Relaxed point defects in ZnBeS2 (I-42d)

Each is one defect in a periodic cell, named by the atoms that it adds and removes. Nearby atoms may have rearranged, and its site needn't be the most stable one. Unless it was free, the lattice is the bulk crystal's, which may come from another functional.

Li in place of one Zn atom (Be12LiS24Zn11, charge +1), relaxed in r2SCAN:
48
Lattice="2.576 -7.7279 -5.063 2.576 7.7279 -5.063 7.7279 -2.576 5.063" pbc="T T T"
Zn 5.133 -2.585 -7.594
Be 7.834 -0.149 -7.609
Zn 4.802 2.828 -7.323
S 3.887 -4.081 -6.321
S 6.443 -1.136 -6.341
S 3.848 1.068 -6.346
Be 5.246 -5.213 -5.194
Zn 2.618 -2.553 -5.131
Zn 7.696 -2.619 -5.061
Be 5.18 -0.01 -5.077
Be 10.226 -0.02 -5.148
Zn 2.586 2.557 -5.035
Li 12.445 -2.448 -4.881
S 4.272 -6.929 -4.233
S 6.209 -3.933 -3.806
S 4.01 -1.271 -3.8
S 9.167 -1.301 -3.822
S 6.293 1.298 -3.834
S 4.054 3.9 -3.82
S 11.329 -3.96 -3.72
Be 9.936 2.307 -2.864
Zn 7.734 -5.182 -2.564
Be 5.138 -2.574 -2.583
Be 10.249 -2.635 -2.568
Be 5.236 2.629 -2.586
Zn 7.714 -0.029 -2.55
Zn 2.667 0.126 -2.534
Zn 7.866 5.107 -2.36
S 9.005 -8.738 -1.262
S 6.363 -6.582 -1.316
S 8.981 -3.707 -1.272
S 3.776 -3.586 -1.283
S 6.442 -1.497 -1.299
S 4.026 1.514 -1.329
S 9.032 1.461 -1.267
S 6.469 3.687 -1.245
S 1.556 -0.767 -0.618
Zn 5.074 -5.117 -0.073
Be 7.742 -2.589 -0.027
Zn 5.197 -0.03 -0.008
Be 7.695 2.566 0.036
Be 2.674 -2.449 0.183
S 8.806 -6.413 1.186
S 6.574 -3.859 1.233
S 8.842 -1.301 1.268
S 6.612 1.257 1.25
S 3.912 -1.374 1.389
Be 7.715 0.005 2.533
